Relaxed point defects in Y2WO6 (P2/c)

Each is one defect in a periodic cell, named by the atoms that it adds and removes. Nearby atoms may have rearranged, and its site needn't be the most stable one. Unless it was free, the lattice is the bulk crystal's, which may come from another functional.

Ta in place of one W atom (O48TaW7Y16, charge +1), loosely relaxed in r2SCAN:
72
Lattice="7.6215 -5.3386 0.0032 7.6215 5.3386 0.0032 -2.8408 0 11.0023" pbc="T T T"
O 6.492 -3.442 0.537
O 6.375 1.877 0.527
O 10.189 0.049 0.763
O 2.505 0.071 0.779
Y 5.093 -1.652 0.852
Y 5.074 3.709 0.864
O 10.677 -2.529 1.127
O 10.64 2.834 1.14
W 9.004 -1.345 1.2
O 7.257 -0.767 1.168
O 7.223 4.561 1.222
W 8.974 3.997 1.25
O 8.6 -2.741 2.48
O 4.811 -0.175 2.489
O 8.555 2.564 2.494
O 12.453 -0.194 2.56
Y 6.924 -4.359 2.742
Y 6.896 0.953 2.718
Y 10.74 1.262 2.746
Y 3.093 1.272 2.765
O 5.243 -2.727 2.968
O 1.403 -0.232 2.968
O 9.029 -0.197 2.954
O 5.253 2.632 3.036
W 4.835 -1.294 4.238
O 3.158 -2.448 4.338
O 6.6 -0.764 4.257
W 4.852 4.042 4.293
O 3.167 2.898 4.43
O 6.607 4.625 4.384
Y 8.685 -1.632 4.593
Y 8.68 3.602 4.6
O 3.779 0.181 4.696
O 11.394 0.171 4.768
O 7.44 -3.534 4.856
O 7.334 1.806 4.98
O 4.984 -1.781 6.015
O 5.053 3.561 6.096
O 1.358 -0.214 6.176
Y 3.66 -3.602 6.344
O 8.707 -0.135 6.277
Y 3.737 1.675 6.367
Ta 0.21 1.198 6.586
O 9.21 2.423 6.641
O 5.778 0.76 6.741
W 7.549 1.272 6.741
O 9.186 -2.833 6.759
O 5.842 -4.05 7.105
O 6.575 -2.982 7.86
O 3.368 0.214 8.042
O 11.099 0.23 8.006
O 7.161 2.66 8.035
Y 1.695 -1.328 8.261
Y 9.446 -1.158 8.267
Y 5.402 -0.924 8.27
Y 5.517 4.337 8.342
O 0.002 0.088 8.39
O 3.797 -2.569 8.527
O 7.555 0.067 8.475
O 3.831 2.758 8.503
O 5.197 -4.602 9.834
W 3.462 -3.989 9.79
O 5.13 0.77 9.818
W 3.373 1.337 9.765
O 1.686 2.504 9.773
O 1.733 -2.893 9.885
O 2.222 -0.076 10.228
O 9.968 -0.093 10.228
Y -0.302 1.549 10.152
Y 7.277 1.614 10.152
O 6.01 -1.892 10.43
O 5.947 3.461 10.467

Ta in place of one W atom (O48TaW7Y16, atomic moments summing to 0.9 μB), loosely relaxed in r2SCAN:
72
Lattice="7.6215 -5.3386 0.0032 7.6215 5.3386 0.0032 -2.8408 0 11.0023" pbc="T T T"
O 6.453 -3.494 0.529
O 6.456 1.845 0.534
O 2.477 0.105 0.772
O 10.108 0.107 0.774
Y 5.12 -1.668 0.853
Y 5.118 3.667 0.854
O 10.65 -2.476 1.139
O 10.653 2.864 1.141
W 8.977 -1.32 1.248
O 7.22 -0.762 1.236
W 8.976 4.012 1.25
O 7.219 4.567 1.23
O 8.572 -2.745 2.507
O 4.796 -0.203 2.509
O 12.417 -0.204 2.526
O 8.575 2.592 2.514
Y 6.905 0.976 2.748
Y 3.097 1.261 2.742
Y 6.902 -4.379 2.751
Y 10.72 1.27 2.755
O 5.239 -2.745 2.983
O 1.393 -0.2 2.98
O 9.021 -0.191 2.98
O 5.242 2.595 2.984
W 4.842 -1.325 4.253
O 6.592 -0.754 4.265
O 3.159 2.863 4.345
W 4.825 4.009 4.26
O 6.583 4.567 4.292
O 3.162 -2.471 4.367
Y 8.682 -1.659 4.628
O 3.735 0.113 4.715
O 11.329 0.11 4.737
Y 8.696 3.683 4.662
O 7.345 -3.503 4.917
O 7.352 1.854 4.975
O 5.054 -1.863 6.023
O 5.023 3.462 6.027
O 1.184 -0.14 6.277
O 8.665 -0.122 6.272
Y 3.686 -3.666 6.352
Y 3.687 1.638 6.356
O 9.26 -2.819 6.604
O 5.756 -4.588 6.713
O 5.796 0.75 6.731
W 7.551 1.312 6.742
O 9.219 2.45 6.651
Ta 7.633 -4.025 6.785
O 3.384 0.189 8.04
O 10.999 0.194 8.027
O 7.142 2.735 8.013
O 7.167 -2.568 8.079
Y 1.675 -1.275 8.245
Y 9.278 -1.267 8.26
Y 5.504 -0.98 8.262
Y 5.471 4.333 8.255
O 3.824 -2.606 8.487
O -0.057 0.157 8.502
O 7.601 0.208 8.49
O 3.815 2.725 8.491
O 5.166 -4.586 9.774
W 3.416 -4.019 9.759
O 5.175 0.757 9.786
W 3.417 1.309 9.763
O 1.743 -2.871 9.863
O 1.745 2.462 9.864
Y 7.267 -3.674 10.153
O 2.281 -0.115 10.231
O 9.91 -0.116 10.228
Y 7.275 1.665 10.152
O 5.918 -1.858 10.489
O 5.928 3.474 10.482

Ta in place of one W atom (O96TaW15Y32, charge -1), relaxed in r2SCAN:
144
Lattice="-4.7807 0 -11.0055 7.6215 -10.6772 0.0032 -7.6215 -10.6772 -0.0032" pbc="T T T"
O -5.943 -14.166 -10.485
O -5.957 -8.827 -10.473
O 1.688 -8.824 -10.465
O -5.943 -3.491 -10.481
O -2.288 -15.9 -10.243
Y -7.276 -12.349 -10.152
O -9.919 -10.567 -10.239
O -2.302 -10.568 -10.231
Y -7.275 -7.004 -10.152
Y 0.345 -7.007 -10.15
O -2.306 -5.223 -10.232
Y 0.349 -12.344 -10.147
O -9.366 -13.15 -9.866
O -1.743 -13.15 -9.868
O -9.358 -7.805 -9.878
O -1.749 -7.808 -9.864
W -3.415 -17.33 -9.769
O -5.175 -16.773 -9.786
W -3.417 -11.999 -9.765
O -5.177 -11.441 -9.775
O 2.448 -11.442 -9.762
W -3.419 -6.66 -9.756
O -5.177 -6.099 -9.764
W -3.421 -1.321 -9.753
O -3.809 -18.76 -8.523
O -3.828 -13.424 -8.495
O -7.6 -10.883 -8.497
O 0.02 -10.876 -8.486
O -3.828 -8.088 -8.489
O -7.603 -5.541 -8.491
O 0.014 -5.533 -8.494
O -3.826 -2.754 -8.498
Y -5.493 -15.043 -8.263
Y -1.681 -14.755 -8.261
Y -5.494 -9.71 -8.259
Y -9.296 -9.413 -8.273
Y -1.681 -9.414 -8.257
Y -1.685 -4.072 -8.252
Y 2.138 -9.692 -8.218
Y -5.491 -4.372 -8.249
O -3.383 -16.212 -8.037
O -7.157 -13.423 -8.021
O 0.461 -13.432 -8.02
O -3.385 -10.876 -8.021
O -7.148 -8.085 -8.024
O 0.453 -8.073 -8.024
O -3.378 -5.543 -8.012
O -3.368 -0.207 -8.022
W -7.564 -11.997 -6.751
W -7.568 -6.667 -6.751
O -1.611 -18.49 -6.671
O -5.816 -16.76 -6.744
O -1.627 -13.163 -6.65
W 0.05 -12.007 -6.749
O 1.807 -11.46 -6.729
O -5.808 -11.439 -6.737
W 0.054 -6.654 -6.749
O -5.81 -6.11 -6.734
O -1.614 -7.816 -6.641
O -1.612 -2.473 -6.638
Y -3.716 -17.697 -6.365
Y -3.707 -12.343 -6.364
Y -3.705 -7.017 -6.358
O -1.062 -15.906 -6.279
O -8.669 -10.558 -6.291
O -1.082 -10.583 -6.283
O -1.068 -5.223 -6.275
Y -3.702 -1.658 -6.337
O 2.596 -8.809 -6.11
O -5.05 -14.152 -6.036
O -5.045 -8.83 -6.032
O -5.044 -3.496 -6.028
O 0.251 -17.883 -4.979
O 0.248 -12.563 -4.987
O -7.361 -12.531 -4.979
O 0.264 -7.188 -4.98
O -3.731 -16.116 -4.739
O -3.733 -10.806 -4.731
O 3.972 -10.835 -4.728
O -3.725 -5.478 -4.733
Y -1.105 -19.7 -4.645
Y -1.086 -14.366 -4.648
Y -1.049 -9.035 -4.642
Y -1.073 -3.678 -4.641
O -3.133 -18.831 -4.39
O -3.168 -13.541 -4.366
O -3.17 -8.22 -4.362
O -3.166 -2.906 -4.352
O 1.019 -15.275 -4.276
W -4.843 -14.691 -4.263
W 2.779 -14.717 -4.257
O 0.962 -9.957 -4.261
O -6.597 -9.919 -4.274
W -4.842 -9.366 -4.259
Ta 2.779 -9.367 -4.269
O 1.025 -4.58 -4.273
O -1.389 -21.159 -2.968
O -1.408 -15.825 -2.986
O -5.253 -13.264 -2.99
O 2.365 -13.298 -2.995
O -1.433 -10.48 -2.972
O -5.251 -7.94 -2.992
O -1.408 -5.143 -2.986
O 2.378 -7.895 -2.934
Y -3.128 -17.3 -2.76
Y 0.703 -16.998 -2.753
Y 4.504 -11.936 -2.763
Y 0.712 -11.634 -2.77
Y -3.1 -6.618 -2.755
Y -3.113 -11.95 -2.746
Y -6.914 -11.644 -2.748
Y 0.729 -6.326 -2.746
O -0.95 -18.619 -2.504
O -4.798 -15.795 -2.52
O 2.817 -15.833 -2.514
O -0.971 -13.283 -2.519
O -4.804 -10.48 -2.516
O 2.796 -10.528 -2.474
O -0.961 -7.94 -2.507
O -0.948 -2.603 -2.513
W -1.371 -14.705 -1.253
W -1.358 -20.041 -1.234
O 0.387 -15.264 -1.234
O -7.219 -9.92 -1.22
O 0.372 -9.926 -1.21
W -1.377 -9.366 -1.244
O 0.392 -4.583 -1.227
W -1.365 -4.026 -1.249
O 4.584 -13.555 -1.137
O -3.044 -13.55 -1.138
O -3.045 -8.206 -1.14
O 4.593 -8.217 -1.127
Y 2.493 -14.354 -0.863
Y -5.134 -14.348 -0.857
Y -5.127 -9.015 -0.856
Y 2.487 -9.017 -0.877
O -2.491 -16.133 -0.771
O -2.503 -10.796 -0.761
O 5.15 -10.8 -0.762
O -2.483 -5.461 -0.775
O 1.162 -17.87 -0.533
O -6.466 -12.533 -0.525
O 1.151 -12.545 -0.519
O 1.136 -7.196 -0.51
